Relaxed structures from a DFT study of an adatom of Ti on free-standing monolayer phosphorene

They can include metastable forms and reference structures, such as a clean host or a free molecule. Learned potentials proposed many of the starting structures, and made any amorphous part.

A slab (P144Ti, charge -2), relaxed in r2SCAN+rVV10:
145
Lattice="19.7268 0 0 0 27.5215 0 0 0 18" pbc="T T F"
P 1.763 2.975 7.115
P 19.688 4.253 7.384
P 4.953 2.838 7.518
P 3.391 4.423 7.506
P 8.237 2.742 7.637
P 14.77 2.713 7.647
P 18.082 2.732 7.559
P 16.42 4.193 7.581
P 6.634 4.254 7.621
P 11.502 2.729 7.696
P 9.878 4.21 7.681
P 13.138 4.206 7.664
P 8.219 7.398 7.841
P 11.508 7.397 7.836
P 3.311 26.972 7.8
P 6.559 26.994 7.804
P 1.636 7.324 7.858
P 18.092 7.316 7.881
P 4.941 7.375 7.86
P 14.811 7.352 7.863
P 9.863 8.867 7.948
P 9.886 27.016 7.866
P 3.271 8.802 7.967
P 13.176 8.836 7.956
P 16.468 8.801 7.986
P 19.722 8.787 7.968
P 6.567 8.858 7.971
P 4.936 25.499 7.965
P 8.231 25.56 7.978
P 11.545 25.564 8.036
P 13.195 27.028 7.969
P 1.563 25.662 8.112
P 16.505 27.089 8.133
P 1.643 11.901 8.16
P 4.93 11.915 8.15
P 8.214 11.919 8.152
P 11.512 11.924 8.153
P 14.809 11.907 8.16
P 18.086 11.907 8.159
P 0.003 13.367 8.235
P 3.281 13.372 8.228
P 6.57 13.385 8.221
P 9.861 13.384 8.218
P 13.165 13.377 8.223
P 16.448 13.377 8.233
P 3.282 22.494 8.233
P 6.577 22.479 8.196
P 9.863 22.478 8.212
P 13.157 22.485 8.241
P 14.868 25.61 8.166
P 1.641 16.471 8.311
P 4.929 16.466 8.303
P 8.214 16.46 8.305
P 11.505 16.461 8.304
P 14.801 16.468 8.316
P 18.085 16.471 8.317
P -0.001 17.939 8.334
P 3.287 17.934 8.319
P 6.574 17.93 8.311
P 9.858 17.925 8.312
P 13.15 17.928 8.323
P 16.442 17.938 8.334
P 1.628 21.043 8.292
P 4.926 21.021 8.263
P 8.217 21.015 8.266
P 11.511 21.02 8.283
P 14.797 21.017 8.295
P 18.084 21.045 8.322
P 16.432 22.499 8.289
P 19.717 22.523 8.284
P 18.142 25.638 8.269
P 0.021 27.222 8.464
P 1.573 1.856 9.022
P 4.911 2.039 9.626
P 0.094 4.726 9.615
P 3.235 0.649 9.689
P 8.195 1.947 9.741
P 3.268 4.879 9.713
P 16.44 4.865 9.726
P 6.509 0.54 9.783
P 11.477 1.969 9.816
P 14.746 2.056 9.787
P 18.173 2.058 9.839
P 6.592 4.957 9.764
P 9.865 4.981 9.798
P 13.148 4.958 9.786
P 9.844 0.498 9.871
P 13.151 0.555 9.946
P 18.158 6.219 9.889
P 1.62 6.325 9.884
P 4.91 6.364 9.884
P 8.217 6.438 9.868
P 11.517 6.432 9.862
P 14.831 6.376 9.879
P 16.46 0.682 10.096
P 0.008 9.477 10.12
P 3.282 9.487 10.12
P 6.579 9.523 10.119
P 9.864 9.526 10.099
P 13.158 9.51 10.1
P 16.449 9.491 10.127
P 4.937 24.9 10.138
P 8.215 24.901 10.133
P 1.642 10.958 10.209
P 4.916 10.967 10.2
P 8.221 10.997 10.202
P 11.516 10.982 10.195
P 14.808 10.97 10.202
P 18.098 10.952 10.205
P 6.577 23.43 10.24
P 1.667 24.901 10.22
P 11.502 24.887 10.178
P 6.57 14.131 10.348
P 9.863 14.129 10.342
P 13.152 14.13 10.343
P 0.023 23.412 10.348
P 3.305 23.421 10.279
P 9.851 23.428 10.25
P 13.134 23.406 10.294
P 18.045 24.823 10.339
P 14.796 24.856 10.283
P 0.005 14.127 10.359
P 3.287 14.127 10.353
P 16.443 14.128 10.355
P 1.646 15.601 10.389
P 4.927 15.602 10.385
P 8.217 15.599 10.387
P 11.507 15.602 10.382
P 14.798 15.599 10.391
P 18.088 15.599 10.392
P 0.005 18.771 10.426
P 3.291 18.775 10.408
P 6.572 18.771 10.402
P 9.859 18.763 10.403
P 13.141 18.757 10.411
P 16.436 18.766 10.426
P 1.647 20.246 10.396
P 4.933 20.248 10.377
P 8.219 20.237 10.382
P 11.502 20.236 10.39
P 14.784 20.231 10.4
P 18.083 20.238 10.42
P 16.403 23.334 10.368
P 19.406 0.364 10.636
Ti 0.43 2.654 10.885

A slab (P144Ti, charge -2, net moment 2 μB), relaxed in r2SCAN+rVV10:
145
Lattice="19.7268 0 0 0 27.5215 0 0 0 18" pbc="T T F"
P 1.785 3.013 7.109
P 4.965 2.881 7.429
P 19.674 4.242 7.396
P 3.425 4.49 7.403
P 18.13 2.655 7.602
P 8.249 2.763 7.57
P 16.472 4.111 7.645
P 9.902 4.221 7.626
P 13.169 4.189 7.646
P 6.653 4.284 7.555
P 11.517 2.728 7.654
P 14.783 2.675 7.679
P 3.271 26.999 7.721
P 6.54 27.007 7.701
P 1.642 7.34 7.791
P 14.831 7.326 7.809
P 18.108 7.306 7.825
P 4.96 7.392 7.782
P 8.241 7.405 7.763
P 11.531 7.377 7.78
P 4.908 25.523 7.848
P 9.859 27.032 7.775
P 3.279 8.816 7.879
P 13.2 8.812 7.88
P 16.479 8.78 7.907
P 19.724 8.794 7.886
P 6.594 8.871 7.87
P 9.894 8.859 7.863
P 8.208 25.568 7.862
P 11.514 25.576 7.922
P 13.156 27.046 7.894
P 1.643 11.908 8.035
P 4.928 11.913 8.03
P 8.229 11.92 8.033
P 11.526 11.917 8.028
P 14.816 11.908 8.036
P 18.091 11.906 8.037
P 1.552 25.648 8.035
P 14.821 25.614 8.044
P 16.449 27.089 8.048
P 0.002 13.373 8.092
P 3.282 13.377 8.087
P 6.575 13.377 8.083
P 9.877 13.382 8.081
P 13.174 13.376 8.085
P 16.455 13.376 8.092
P 8.213 16.466 8.148
P 11.506 16.464 8.149
P 1.612 21.041 8.146
P 4.904 21.032 8.12
P 8.202 21.021 8.116
P 11.496 21.024 8.127
P 14.782 21.016 8.136
P 3.258 22.5 8.098
P 6.557 22.486 8.066
P 9.848 22.485 8.07
P 13.143 22.486 8.096
P 16.416 22.496 8.137
P 19.705 22.519 8.142
P 18.084 25.628 8.13
P 1.633 16.473 8.155
P 4.919 16.469 8.151
P 14.798 16.472 8.154
P 18.08 16.473 8.157
P 3.276 17.937 8.163
P 6.566 17.931 8.155
P 9.859 17.929 8.156
P 13.148 17.931 8.161
P 16.439 17.94 8.17
P 19.719 17.941 8.172
P 18.071 21.044 8.163
P 19.7 27.163 8.299
P 1.61 1.93 8.995
P 4.913 2.054 9.539
P 3.239 0.665 9.61
P 0.059 4.833 9.597
P 3.326 4.926 9.604
P 6.497 0.549 9.688
P 8.18 1.955 9.669
P 6.611 4.984 9.705
P 9.876 4.99 9.748
P 9.807 0.489 9.797
P 11.441 1.953 9.776
P 14.684 2.008 9.82
P 16.453 4.877 9.78
P 13.158 4.96 9.767
P 1.66 6.344 9.83
P 4.95 6.42 9.81
P 11.529 6.439 9.823
P 8.239 6.458 9.805
P 13.083 0.512 9.913
P 18.046 1.915 9.882
P 18.13 6.296 9.881
P 14.837 6.381 9.857
P 0.011 9.516 10.037
P 3.291 9.524 10.024
P 6.593 9.548 10.013
P 9.882 9.544 10.009
P 13.175 9.527 10.02
P 16.46 9.517 10.048
P 4.914 24.893 10.013
P 8.195 24.894 10.014
P 16.332 0.576 10.084
P 1.647 10.99 10.103
P 4.932 10.998 10.091
P 8.24 11.017 10.094
P 11.534 11.001 10.088
P 14.82 10.991 10.101
P 18.099 10.986 10.108
P 6.558 23.426 10.115
P 9.827 23.415 10.121
P 1.646 24.873 10.143
P 11.481 24.869 10.061
P 0 14.143 10.22
P 3.284 14.143 10.211
P 6.572 14.143 10.202
P 9.868 14.142 10.201
P 13.16 14.143 10.208
P 16.444 14.143 10.218
P 1.641 15.613 10.245
P 4.927 15.613 10.237
P 8.219 15.61 10.232
P 11.513 15.612 10.235
P 14.801 15.614 10.243
P 18.085 15.614 10.249
P 6.562 18.771 10.247
P 9.85 18.764 10.248
P 4.919 20.243 10.233
P 8.208 20.238 10.227
P 11.495 20.233 10.238
P 14.778 20.229 10.25
P 16.385 23.322 10.229
P 3.291 23.403 10.161
P 13.113 23.389 10.164
P 19.721 23.393 10.225
P 14.773 24.837 10.163
P 18.024 24.807 10.213
P 3.278 18.77 10.26
P 13.136 18.758 10.258
P 16.427 18.763 10.273
P 19.718 18.767 10.277
P 1.633 20.239 10.256
P 18.071 20.234 10.271
P 19.397 0.309 10.453
Ti 0.402 2.656 10.891

A slab (P144Ti, charge -2, net moment 4 μB), relaxed in r2SCAN+rVV10:
145
Lattice="19.7268 0 0 0 27.5215 0 0 0 18" pbc="T T F"
P 1.782 3.011 7.109
P 4.967 2.878 7.424
P 19.682 4.248 7.398
P 3.422 4.484 7.416
P 6.659 4.279 7.541
P 11.515 2.719 7.638
P 18.144 2.653 7.576
P 8.253 2.757 7.554
P 16.475 4.105 7.647
P 9.902 4.215 7.609
P 13.163 4.186 7.639
P 14.781 2.677 7.667
P 8.246 7.405 7.746
P 3.277 26.995 7.725
P 6.546 26.999 7.699
P 1.652 7.329 7.787
P 14.823 7.327 7.802
P 18.109 7.295 7.825
P 4.971 7.395 7.763
P 11.526 7.376 7.761
P 9.896 8.861 7.848
P 9.859 27.02 7.765
P 0.003 8.782 7.885
P 3.287 8.813 7.869
P 13.192 8.813 7.872
P 16.479 8.774 7.903
P 6.603 8.875 7.861
P 4.912 25.517 7.853
P 8.211 25.557 7.859
P 11.508 25.559 7.917
P 13.148 27.031 7.884
P 1.649 11.906 8.04
P 4.941 11.914 8.032
P 8.234 11.92 8.025
P 11.52 11.918 8.026
P 14.808 11.908 8.041
P 18.092 11.903 8.045
P 1.561 25.639 8.032
P 14.815 25.602 8.045
P 0.005 13.37 8.105
P 3.291 13.374 8.096
P 6.585 13.381 8.086
P 9.877 13.384 8.082
P 13.165 13.379 8.092
P 16.451 13.371 8.104
P 4.912 21.023 8.135
P 8.205 21.008 8.125
P 11.489 21.01 8.135
P 3.266 22.492 8.112
P 6.565 22.477 8.073
P 9.846 22.473 8.074
P 13.134 22.473 8.104
P 18.083 25.614 8.128
P 16.446 27.076 8.052
P 1.638 16.469 8.175
P 4.929 16.465 8.167
P 8.217 16.458 8.158
P 11.5 16.458 8.159
P 14.79 16.468 8.173
P 18.079 16.469 8.179
P 3.284 17.932 8.182
P 6.575 17.927 8.17
P 9.857 17.924 8.166
P 13.139 17.927 8.178
P 16.434 17.934 8.191
P 19.721 17.936 8.194
P 1.617 21.035 8.164
P 14.773 21.002 8.152
P 18.07 21.037 8.181
P 16.408 22.483 8.152
P 19.706 22.512 8.157
P 19.707 27.158 8.303
P 1.59 1.911 8.989
P 4.92 2.052 9.528
P 3.24 0.668 9.606
P 0.062 4.824 9.625
P 3.33 4.923 9.612
P 6.502 0.545 9.683
P 8.184 1.95 9.66
P 6.617 4.982 9.689
P 9.876 4.987 9.737
P 9.809 0.484 9.79
P 11.441 1.949 9.763
P 18.066 1.901 9.827
P 14.682 1.994 9.799
P 16.457 4.875 9.77
P 13.15 4.957 9.758
P 1.659 6.339 9.829
P 4.956 6.417 9.788
P 11.525 6.439 9.81
P 14.833 6.373 9.839
P 8.243 6.457 9.792
P 13.079 0.503 9.898
P 18.134 6.299 9.874
P 0.015 9.504 10.027
P 3.302 9.515 10.008
P 6.604 9.542 10.01
P 9.882 9.539 10.006
P 13.167 9.521 10.014
P 16.456 9.509 10.032
P 4.922 24.89 10.017
P 8.199 24.889 10.02
P 16.339 0.576 10.07
P 1.653 10.978 10.093
P 4.942 10.991 10.086
P 8.245 11.015 10.093
P 11.529 10.998 10.089
P 14.814 10.982 10.095
P 18.1 10.975 10.1
P 6.564 23.42 10.122
P 9.827 23.408 10.132
P 1.65 24.874 10.134
P 11.476 24.864 10.064
P 0.003 14.135 10.224
P 3.292 14.135 10.215
P 6.582 14.133 10.214
P 9.867 14.134 10.218
P 13.151 14.136 10.217
P 16.44 14.136 10.222
P 4.937 15.604 10.249
P 4.929 20.238 10.247
P 8.212 20.232 10.248
P 16.382 23.317 10.23
P 3.297 23.403 10.165
P 13.104 23.38 10.169
P 19.722 23.395 10.225
P 14.765 24.828 10.159
P 18.021 24.808 10.204
P 1.647 15.605 10.254
P 8.224 15.604 10.252
P 11.506 15.606 10.252
P 14.794 15.606 10.255
P 18.084 15.605 10.258
P 3.285 18.767 10.272
P 6.569 18.763 10.266
P 9.849 18.756 10.271
P 13.127 18.75 10.276
P 16.423 18.759 10.285
P 19.719 18.764 10.287
P 1.638 20.235 10.266
P 11.488 20.228 10.256
P 14.769 20.222 10.262
P 18.069 20.231 10.28
P 19.395 0.287 10.445
Ti 0.376 2.688 10.891

A slab (P144Ti, charge -2, net moment 2 μB), relaxed in HSE06:
145
Lattice="19.7035 0 0 0 27.4992 0 0 0 18" pbc="T T F"
P 1.794 3.044 7.103
P 4.96 2.905 7.408
P 19.652 4.254 7.399
P 3.429 4.52 7.397
P 6.653 4.298 7.547
P 11.511 2.732 7.647
P 18.131 2.65 7.617
P 8.245 2.775 7.557
P 9.9 4.228 7.62
P 13.166 4.189 7.647
P 14.776 2.674 7.68
P 16.469 4.102 7.651
P 3.256 26.972 7.713
P 6.528 26.98 7.687
P 1.647 7.346 7.79
P 14.823 7.326 7.811
P 18.097 7.305 7.828
P 4.962 7.401 7.783
P 8.239 7.411 7.763
P 11.527 7.38 7.781
P 4.895 25.499 7.843
P 9.845 27.005 7.762
P 0.002 8.797 7.891
P 3.282 8.822 7.882
P 13.195 8.812 7.883
P 16.471 8.777 7.912
P 6.595 8.877 7.874
P 9.893 8.862 7.867
P 8.195 25.543 7.852
P 11.498 25.55 7.915
P 13.139 27.018 7.888
P 1.645 11.902 8.038
P 4.927 11.908 8.035
P 8.225 11.915 8.038
P 11.518 11.912 8.033
P 14.805 11.902 8.04
P 18.076 11.9 8.04
P 1.541 25.621 8.039
P 14.801 25.586 8.044
P 0.007 13.368 8.096
P 3.283 13.37 8.091
P 6.573 13.371 8.088
P 9.872 13.377 8.086
P 13.164 13.37 8.09
P 16.441 13.369 8.096
P 1.609 21.019 8.145
P 4.897 21.011 8.118
P 8.191 21 8.112
P 11.481 21.001 8.124
P 14.764 20.992 8.135
P 3.253 22.479 8.094
P 6.548 22.465 8.061
P 9.836 22.462 8.064
P 13.126 22.462 8.091
P 16.395 22.47 8.133
P 19.681 22.496 8.138
P 18.054 25.587 8.134
P 16.428 27.058 8.052
P 11.495 16.449 8.15
P 1.633 16.459 8.156
P 4.916 16.454 8.152
P 8.205 16.451 8.15
P 14.783 16.458 8.156
P 18.062 16.458 8.158
P 3.275 17.922 8.163
P 6.561 17.916 8.156
P 9.85 17.914 8.156
P 13.135 17.916 8.161
P 16.422 17.925 8.171
P 19.698 17.927 8.173
P 18.05 21.02 8.161
P 19.659 27.127 8.294
P 1.596 1.931 8.957
P 4.904 2.066 9.498
P 3.232 0.678 9.577
P 8.169 1.959 9.638
P 0.068 4.852 9.587
P 3.332 4.937 9.586
P 6.485 0.557 9.651
P 6.611 4.988 9.685
P 9.873 4.992 9.728
P 9.792 0.489 9.767
P 11.428 1.951 9.751
P 14.666 2.002 9.807
P 16.442 4.874 9.771
P 13.152 4.958 9.753
P 1.669 6.355 9.818
P 4.955 6.428 9.796
P 11.526 6.439 9.809
P 14.829 6.38 9.844
P 8.238 6.461 9.788
P 13.065 0.507 9.893
P 18.019 1.905 9.863
P 18.113 6.3 9.872
P 0.017 9.516 10.032
P 3.293 9.523 10.015
P 6.593 9.549 10.006
P 9.879 9.544 10.001
P 13.168 9.525 10.011
P 16.447 9.515 10.04
P 11.465 24.844 10.041
P 4.907 24.871 9.995
P 8.184 24.872 9.992
P 16.308 0.567 10.073
P 1.651 10.989 10.094
P 4.932 10.997 10.083
P 8.238 11.016 10.086
P 11.529 10.999 10.079
P 14.81 10.988 10.092
P 18.084 10.985 10.1
P 3.288 23.381 10.144
P 6.548 23.405 10.095
P 9.813 23.393 10.1
P 13.093 23.363 10.145
P 1.641 24.847 10.132
P 14.753 24.807 10.148
P 0.004 14.135 10.211
P 3.283 14.134 10.201
P 6.568 14.135 10.194
P 9.861 14.135 10.192
P 13.149 14.136 10.199
P 16.429 14.135 10.209
P 1.643 15.604 10.234
P 4.924 15.604 10.226
P 8.213 15.601 10.222
P 11.503 15.603 10.225
P 14.788 15.606 10.233
P 18.068 15.605 10.238
P 9.839 18.748 10.234
P 13.121 18.741 10.245
P 3.275 18.754 10.246
P 6.555 18.755 10.233
P 1.632 20.222 10.242
P 4.914 20.226 10.218
P 8.199 20.221 10.211
P 11.481 20.215 10.223
P 14.761 20.211 10.236
P 16.362 23.293 10.213
P 19.698 23.364 10.209
P 18 24.776 10.208
P 16.409 18.746 10.26
P 19.696 18.75 10.263
P 18.05 20.217 10.257
P 19.37 0.294 10.427
Ti 0.409 2.663 10.897

A slab (P144Ti), relaxed in r2SCAN+rVV10:
145
Lattice="19.7268 0 0 0 27.5215 0 0 0 18" pbc="T T F"
P 18.085 25.302 7.22
P 16.579 26.895 7.282
P 19.591 26.895 7.286
P 18.084 21.011 7.73
P 0.023 22.465 7.691
P 16.418 22.465 7.686
P 1.669 25.667 7.684
P 14.772 25.667 7.673
P 0.003 17.907 7.822
P 3.291 17.914 7.838
P 6.576 17.922 7.838
P 9.863 17.922 7.835
P 13.149 17.914 7.831
P 16.438 17.907 7.818
P 1.674 21.016 7.77
P 14.767 21.015 7.763
P 4.934 21.061 7.796
P 8.219 21.071 7.79
P 11.505 21.061 7.789
P 3.286 22.524 7.762
P 6.571 22.54 7.782
P 9.867 22.54 7.778
P 13.153 22.524 7.753
P 8.218 25.701 7.832
P 4.896 25.757 7.845
P 11.542 25.757 7.835
P 0 13.316 7.938
P 3.287 13.318 7.938
P 6.575 13.319 7.934
P 9.863 13.319 7.931
P 13.153 13.318 7.932
P 16.441 13.316 7.935
P 1.649 16.442 7.863
P 4.936 16.447 7.867
P 11.503 16.447 7.862
P 14.791 16.441 7.858
P 18.084 16.439 7.854
P 8.219 16.452 7.866
P 3.227 27.218 7.928
P 6.578 27.185 7.915
P 9.859 27.184 7.909
P 13.212 27.217 7.916
P 6.574 8.732 8.037
P 9.864 8.732 8.034
P 13.161 8.725 8.045
P 1.644 11.848 7.978
P 4.931 11.849 7.971
P 8.219 11.849 7.966
P 11.508 11.849 7.966
P 14.797 11.848 7.973
P 18.084 11.847 7.979
P 4.917 2.703 8.089
P 8.219 2.718 8.062
P 11.522 2.703 8.08
P 3.25 4.146 8.132
P 13.19 4.146 8.124
P 6.561 4.175 8.095
P 9.876 4.175 8.091
P 18.084 7.247 8.127
P 1.636 7.253 8.106
P 4.929 7.262 8.072
P 8.219 7.263 8.063
P 11.51 7.263 8.066
P 14.805 7.254 8.101
P 3.279 8.725 8.051
P 16.448 8.722 8.067
P 19.721 8.721 8.07
P 14.823 2.652 8.243
P 1.618 2.651 8.251
P 16.486 4.084 8.257
P 19.682 4.084 8.261
P 18.084 2.601 8.59
Ti 18.084 27.212 9.261
P 18.083 24.741 9.473
P 18.082 20.251 9.848
P 0.016 23.349 9.77
P 16.421 23.35 9.764
P 3.254 23.384 9.843
P 13.186 23.385 9.833
P 1.608 24.866 9.776
P 14.831 24.867 9.766
P 3.293 18.776 9.913
P 6.579 18.789 9.911
P 9.863 18.789 9.907
P 13.147 18.776 9.906
P 16.442 18.779 9.889
P 19.723 18.779 9.893
P 1.646 20.242 9.878
P 14.793 20.242 9.871
P 4.93 20.254 9.892
P 8.221 20.26 9.886
P 11.51 20.254 9.886
P 6.564 23.361 9.869
P 9.878 23.362 9.865
P 4.916 24.83 9.89
P 8.221 24.819 9.894
P 11.525 24.831 9.88
P 6.593 0.348 10.049
P 9.849 0.348 10.043
P 0 14.197 10.005
P 3.289 14.196 10.005
P 6.578 14.194 10.002
P 9.863 14.194 9.999
P 13.151 14.196 10
P 16.439 14.197 10.002
P 1.645 15.665 9.971
P 4.934 15.664 9.972
P 8.221 15.664 9.97
P 11.506 15.664 9.967
P 14.794 15.665 9.966
P 18.083 15.666 9.965
P 3.272 0.341 10.109
P 13.168 0.339 10.098
P 4.938 1.794 10.144
P 8.221 1.831 10.123
P 11.503 1.793 10.135
P 0.001 9.611 10.133
P 3.289 9.604 10.118
P 6.577 9.601 10.108
P 9.864 9.601 10.105
P 13.151 9.604 10.112
P 16.438 9.611 10.13
P 1.647 11.077 10.088
P 4.934 11.072 10.078
P 8.22 11.071 10.073
P 11.506 11.072 10.073
P 14.792 11.077 10.083
P 18.083 11.079 10.092
P 3.296 5.006 10.212
P 6.576 4.995 10.183
P 9.865 4.995 10.179
P 13.144 5.006 10.204
P 1.664 6.491 10.22
P 4.938 6.474 10.173
P 8.221 6.466 10.164
P 11.503 6.474 10.167
P 14.775 6.492 10.214
P 18.082 6.494 10.248
P 0.012 5.035 10.296
P 16.426 5.035 10.292
P 1.765 1.942 10.362
P 14.673 1.941 10.353
P 16.375 0.593 10.647
P 0.062 0.594 10.653
P 18.081 2.019 10.78

A slab (P144Ti), relaxed in HSE06:
145
Lattice="19.7035 0 0 0 27.4992 0 0 0 18" pbc="T T F"
P 18.062 25.236 7.22
P 16.577 26.845 7.298
P 19.548 26.845 7.3
P 0.025 22.422 7.737
P 16.396 22.422 7.738
P 1.667 25.634 7.685
P 14.754 25.635 7.683
P 1.676 20.975 7.826
P 14.744 20.976 7.827
P 18.062 20.972 7.795
P 3.284 22.486 7.8
P 6.565 22.505 7.822
P 9.855 22.505 7.822
P 13.136 22.487 7.8
P 8.21 25.68 7.841
P 11.532 25.735 7.849
P 0.003 17.885 7.912
P 3.289 17.892 7.927
P 6.569 17.901 7.929
P 9.851 17.901 7.929
P 13.132 17.893 7.927
P 16.418 17.885 7.912
P 4.931 21.026 7.853
P 8.21 21.038 7.852
P 11.489 21.027 7.853
P 4.889 25.735 7.85
P 3.219 27.192 7.928
P 6.57 27.163 7.917
P 9.85 27.163 7.916
P 13.201 27.193 7.926
P 0 13.314 8.034
P 3.284 13.316 8.033
P 6.568 13.317 8.031
P 9.851 13.317 8.03
P 13.136 13.316 8.032
P 16.42 13.314 8.033
P 1.648 16.422 7.96
P 4.932 16.427 7.965
P 8.21 16.432 7.966
P 11.489 16.427 7.964
P 14.772 16.422 7.959
P 18.062 16.418 7.953
P 4.911 2.713 8.099
P 8.21 2.726 8.077
P 11.509 2.714 8.097
P 6.555 4.183 8.119
P 9.864 4.183 8.118
P 4.925 7.272 8.123
P 8.21 7.272 8.115
P 11.495 7.272 8.12
P 3.278 8.736 8.115
P 6.568 8.742 8.102
P 9.852 8.741 8.101
P 13.142 8.736 8.112
P 16.426 8.731 8.134
P 19.698 8.731 8.135
P 1.643 11.846 8.066
P 4.927 11.848 8.06
P 8.21 11.848 8.057
P 11.493 11.848 8.058
P 14.778 11.847 8.064
P 18.062 11.845 8.068
P 3.25 4.163 8.155
P 13.17 4.162 8.152
P 1.636 7.265 8.157
P 14.784 7.265 8.154
P 18.062 7.258 8.179
P 1.618 2.671 8.26
P 14.802 2.671 8.258
P 16.464 4.103 8.284
P 19.66 4.104 8.284
P 18.062 2.62 8.609
Ti 18.061 27.18 9.272
P 18.062 24.706 9.453
P 0.023 23.328 9.789
P 16.398 23.328 9.789
P 1.608 24.849 9.769
P 14.813 24.849 9.768
P 1.646 20.231 9.931
P 4.926 20.246 9.948
P 11.495 20.246 9.948
P 14.775 20.231 9.931
P 18.062 20.238 9.907
P 8.21 20.252 9.946
P 3.252 23.371 9.857
P 6.555 23.355 9.886
P 9.865 23.355 9.885
P 13.169 23.372 9.857
P 4.908 24.821 9.889
P 8.21 24.812 9.897
P 11.512 24.821 9.888
P 6.583 0.348 10.04
P 9.837 0.347 10.038
P -0.002 18.768 9.964
P 3.292 18.767 9.984
P 6.571 18.781 9.983
P 9.85 18.781 9.983
P 13.129 18.767 9.983
P 16.422 18.768 9.964
P 3.266 0.341 10.094
P 13.154 0.34 10.091
P 4.93 1.792 10.135
P 8.21 1.829 10.12
P 11.491 1.791 10.133
P 8.21 11.059 10.147
P 11.492 11.06 10.148
P 0 14.185 10.091
P 3.286 14.184 10.092
P 6.57 14.182 10.091
P 9.851 14.182 10.091
P 13.135 14.184 10.091
P 16.42 14.185 10.091
P 1.643 15.653 10.057
P 4.929 15.652 10.06
P 8.21 15.653 10.06
P 11.492 15.652 10.059
P 14.777 15.653 10.056
P 18.062 15.654 10.053
P 3.294 5.002 10.23
P 6.568 4.988 10.202
P 9.852 4.987 10.2
P 13.126 5.001 10.227
P 4.935 6.467 10.205
P 8.21 6.457 10.196
P 11.486 6.467 10.202
P 14.754 6.488 10.248
P 0.001 9.6 10.192
P 3.286 9.593 10.178
P 6.569 9.589 10.169
P 9.851 9.589 10.168
P 13.134 9.593 10.176
P 16.418 9.6 10.191
P 1.646 11.065 10.159
P 4.929 11.06 10.15
P 14.774 11.065 10.157
P 18.062 11.068 10.164
P 0.014 5.033 10.313
P 16.406 5.033 10.312
P 1.665 6.488 10.251
P 18.061 6.491 10.28
P 1.769 1.945 10.353
P 14.65 1.946 10.352
P 0.062 0.603 10.62
P 16.357 0.604 10.619
P 18.061 2.024 10.78

A slab (P144Ti, charge +2, net moment 2 μB), relaxed in HSE06:
145
Lattice="19.7035 0 0 0 27.4992 0 0 0 18" pbc="T T F"
P 18.062 25.588 7.204
P 0.029 27.034 7.171
P 16.391 27.033 7.171
P 1.688 25.58 7.308
P 14.732 25.58 7.308
P 3.307 27.085 7.342
P 13.113 27.085 7.342
P 18.062 2.829 7.36
P 4.949 25.611 7.384
P 8.21 25.615 7.406
P 11.471 25.611 7.384
P 6.578 27.096 7.4
P 9.842 27.096 7.4
P 1.633 2.728 7.456
P 4.929 2.708 7.459
P 8.21 2.709 7.462
P 11.491 2.708 7.46
P 14.787 2.728 7.456
P 0.028 4.242 7.468
P 3.288 4.18 7.503
P 6.569 4.184 7.496
P 9.851 4.184 7.496
P 13.132 4.18 7.503
P 16.393 4.242 7.468
P 1.648 21.015 7.514
P 4.926 21.024 7.513
P 8.21 21.022 7.509
P 11.493 21.024 7.513
P 14.771 21.015 7.514
P 18.062 20.994 7.503
P 3.284 22.492 7.478
P 6.569 22.495 7.474
P 9.851 22.495 7.474
P 13.136 22.492 7.478
P 16.425 22.464 7.464
P 19.698 22.464 7.464
P 1.646 7.301 7.577
P 4.925 7.285 7.575
P 8.21 7.28 7.575
P 11.495 7.285 7.575
P 14.774 7.301 7.577
P 18.062 7.309 7.578
P 0.005 8.77 7.583
P 3.291 8.764 7.589
P 6.569 8.751 7.592
P 9.851 8.751 7.592
P 13.129 8.764 7.589
P 16.415 8.77 7.583
P 1.645 11.872 7.617
P 4.929 11.869 7.618
P 8.21 11.867 7.617
P 11.491 11.869 7.617
P 14.775 11.872 7.617
P 18.062 11.873 7.617
P 0.002 13.339 7.616
P 3.288 13.339 7.617
P 6.57 13.338 7.618
P 9.85 13.338 7.618
P 13.132 13.339 7.617
P 16.418 13.339 7.616
P 1.646 16.444 7.598
P 14.774 16.444 7.598
P 18.062 16.443 7.598
P 4.928 16.451 7.598
P 8.21 16.454 7.597
P 11.492 16.451 7.598
P 0.001 17.909 7.587
P 3.284 17.917 7.585
P 6.568 17.923 7.582
P 9.852 17.923 7.582
P 13.136 17.917 7.585
P 16.418 17.909 7.587
P 16.429 0.391 9.224
P 19.694 0.391 9.225
P 18.062 24.815 9.301
P 3.296 0.347 9.447
P 13.124 0.347 9.447
P 18.062 1.87 9.409
P 1.645 24.859 9.424
P 14.775 24.858 9.424
P 6.571 0.377 9.497
P 9.848 0.377 9.497
P 1.648 1.817 9.517
P 4.921 1.841 9.518
P 11.499 1.841 9.518
P 14.772 1.816 9.516
P 8.21 1.856 9.528
P 0.017 23.38 9.514
P 3.284 23.382 9.531
P 6.567 23.362 9.534
P 9.853 23.362 9.534
P 13.136 23.382 9.531
P 16.402 23.38 9.513
P 4.934 24.843 9.486
P 8.21 24.832 9.502
P 11.486 24.843 9.486
P 6.567 4.947 9.598
P 9.853 4.947 9.598
P 3.281 4.957 9.601
P 13.139 4.957 9.601
P 16.422 4.984 9.575
P 19.701 4.984 9.575
P 1.649 6.439 9.641
P 4.928 6.422 9.639
P 8.21 6.418 9.638
P 11.492 6.422 9.639
P 14.771 6.439 9.641
P 18.062 6.449 9.641
P 3.288 18.777 9.649
P 6.569 18.782 9.646
P 9.851 18.782 9.646
P 13.132 18.776 9.649
P 1.641 20.241 9.612
P 14.779 20.241 9.611
P 18.062 20.231 9.603
P 4.926 20.252 9.612
P 8.21 20.255 9.609
P 11.494 20.252 9.612
P 0.001 9.571 9.669
P 3.286 9.565 9.676
P 6.568 9.558 9.678
P 9.852 9.558 9.678
P 13.133 9.565 9.676
P 16.419 9.571 9.669
P 1.646 11.038 9.69
P 4.93 11.033 9.691
P 8.21 11.028 9.69
P 11.49 11.033 9.691
P 14.774 11.038 9.69
P 18.062 11.039 9.689
P 0.002 14.168 9.691
P 3.288 14.169 9.692
P 6.57 14.172 9.692
P 9.85 14.172 9.692
P 13.132 14.169 9.692
P 16.418 14.167 9.691
P 1.644 15.638 9.682
P 4.928 15.643 9.682
P 8.21 15.645 9.682
P 11.492 15.642 9.682
P 14.776 15.638 9.682
P 18.062 15.636 9.681
P 0.003 18.767 9.651
P 16.417 18.767 9.651
Ti 18.061 26.874 10.829
